Relaxed structures: I41/amd Sn(100) on Pm-3m NdZn(110)

6 cells of Sn(100) on 6 of NdZn(110), with [001] along [1-11]; the film is strained by +2.2% and −0.7% in the plane and −0.7% along its normal. The learned potential PET-MAD placed the film on the substrate, for up to three pairs of terminations. DFT then relaxed up to 6 Å on each side of the interface, with the rest of the substrate held and the rest of the film rigid, and the same atoms of each slab alone.

The interface (Nd30Sn48Zn30), relaxed in r2SCAN+rVV10:
108
Lattice="3.6519 5.1646 0 -14.6077 10.3292 0 0 0 35.84" pbc="T T F"
Nd -3.651 5.149 7.062
Nd 0.001 5.149 7.062
Nd -10.955 10.313 7.062
Nd -7.303 10.313 7.062
Nd -3.651 10.313 7.062
Nd -10.955 15.478 7.062
Zn -1.822 2.565 7.345
Zn -9.126 7.73 7.345
Zn -5.474 7.73 7.345
Zn -1.822 7.73 7.345
Zn -12.778 12.894 7.345
Zn -9.126 12.894 7.345
Zn -5.471 5.169 9.608
Zn -1.819 5.169 9.608
Zn 1.833 5.169 9.608
Zn -12.775 10.334 9.608
Zn -9.123 10.334 9.608
Zn -5.471 10.334 9.608
Nd -3.653 2.583 9.905
Nd -0.001 2.583 9.905
Nd -10.957 7.747 9.905
Nd -7.305 7.747 9.905
Nd -3.653 7.747 9.905
Nd -10.957 12.912 9.905
Nd 0 0 12.486
Zn -1.826 2.582 12.486
Zn 1.826 2.582 12.486
Nd -7.304 5.165 12.486
Nd -3.652 5.165 12.486
Nd 0 5.165 12.486
Zn -9.13 7.747 12.486
Zn -5.478 7.747 12.486
Zn -1.826 7.747 12.486
Nd -10.956 10.329 12.486
Nd -7.304 10.329 12.486
Zn -9.13 12.912 12.486
Nd 0.041 2.669 15.001
Zn 1.907 5.25 15.007
Nd -10.95 7.743 15.03
Nd -0.035 7.76 15.031
Zn -9.171 10.338 15.004
Zn -5.452 10.333 14.993
Zn -12.727 10.408 14.954
Zn -5.577 5.141 15.071
Zn -1.82 5.146 15.12
Nd -3.675 7.673 15.065
Nd -7.306 7.758 15.074
Nd -10.895 12.97 15.087
Zn -1.8 2.777 17.517
Nd 0.231 0.47 17.597
Zn -8.841 7.724 17.643
Nd -7.363 10.572 17.601
Zn -12.337 13.128 17.626
Nd -3.737 5.157 17.72
Nd 0.228 5.229 17.657
Zn -5.949 7.581 17.703
Zn -1.806 7.641 17.678
Nd -3.888 9.943 17.687
Nd -11.014 10.049 17.675
Zn -9.557 12.935 17.783
Sn -3.38 2.683 19.981
Sn 0.37 2.894 19.971
Sn -3.9 7.366 20.009
Sn -7.405 12.65 20.023
Sn -1.595 5.362 20.236
Sn -11.402 12.152 20.161
Sn -5.694 4.656 20.289
Sn 2.22 5.463 20.283
Sn -8.123 6.579 20.253
Sn -6.242 9.106 20.252
Sn -13.152 9.542 20.287
Sn -9.182 9.913 20.256
Sn -0.034 2.356 22.984
Sn -2.97 3.232 23.009
Sn -3.519 7.763 23.007
Sn -7.916 11.953 23.007
Sn 1.764 4.888 23.118
Sn -1.155 5.857 23.086
Sn -9.764 9.323 23.103
Sn -5.944 9.611 23.146
Sn -12.683 10.322 23.111
Sn -10.848 12.837 23.105
Sn -5.315 5.177 23.153
Sn -7.749 6.98 23.195
Sn 0.508 3.123 26.044
Sn -1.748 5.098 26.04
Sn 2.334 5.705 26.044
Sn -4.361 6.566 26.044
Sn 0.077 7.681 26.04
Sn -6.618 8.541 26.04
Sn -2.535 9.148 26.044
Sn -9.231 10.009 26.044
Sn -4.792 11.124 26.04
Sn -11.487 11.984 26.04
Sn -7.405 12.591 26.044
Sn -9.661 14.567 26.04
Sn -0.309 1.975 28.773
Sn -2.754 3.686 28.766
Sn 1.517 4.558 28.773
Sn -5.178 5.418 28.773
Sn -0.928 6.268 28.766
Sn -7.623 7.129 28.766
Sn -3.352 8.001 28.773
Sn -10.047 8.862 28.773
Sn -5.797 9.711 28.766
Sn -12.492 10.572 28.766
Sn -8.221 11.444 28.773
Sn -10.666 13.154 28.766

The strained slab of I41/amd Sn(100) alone (Sn48), relaxed in r2SCAN+rVV10:
48
Lattice="3.6519 5.1646 0 -14.6077 10.3292 0 0 0 21.6" pbc="T T F"
Sn -1.246 0.924 6.629
Sn -3.669 2.663 6.619
Sn 0.58 3.507 6.63
Sn -6.116 4.368 6.629
Sn -1.843 5.245 6.619
Sn -8.539 6.104 6.619
Sn -4.29 6.95 6.629
Sn -10.985 7.811 6.629
Sn -6.713 8.687 6.619
Sn -13.408 9.548 6.62
Sn -9.159 10.393 6.63
Sn -11.582 12.131 6.619
Sn -0.277 2.297 9.379
Sn -2.814 3.874 9.371
Sn 1.549 4.88 9.38
Sn -5.145 5.742 9.379
Sn -0.988 6.456 9.371
Sn -7.683 7.317 9.37
Sn -3.319 8.324 9.379
Sn -10.014 9.184 9.379
Sn -5.857 9.9 9.371
Sn -12.552 10.76 9.371
Sn -8.188 11.767 9.379
Sn -10.727 13.342 9.371
Sn -3.594 2.775 12.266
Sn 0.488 3.381 12.27
Sn -1.768 5.357 12.266
Sn 2.314 5.964 12.27
Sn -8.464 6.218 12.266
Sn -4.381 6.824 12.27
Sn -6.638 8.8 12.266
Sn -2.555 9.407 12.27
Sn -13.333 9.661 12.266
Sn -9.251 10.268 12.27
Sn -11.507 12.243 12.266
Sn -7.425 12.85 12.27
Sn -0.329 2.234 14.999
Sn -2.774 3.944 14.991
Sn 1.497 4.816 14.999
Sn -5.198 5.677 14.999
Sn -0.948 6.527 14.991
Sn -7.643 7.388 14.991
Sn -3.372 8.259 14.999
Sn -10.067 9.12 14.999
Sn -5.817 9.97 14.991
Sn -12.512 10.831 14.991
Sn -8.241 11.703 14.999
Sn -10.686 13.413 14.991
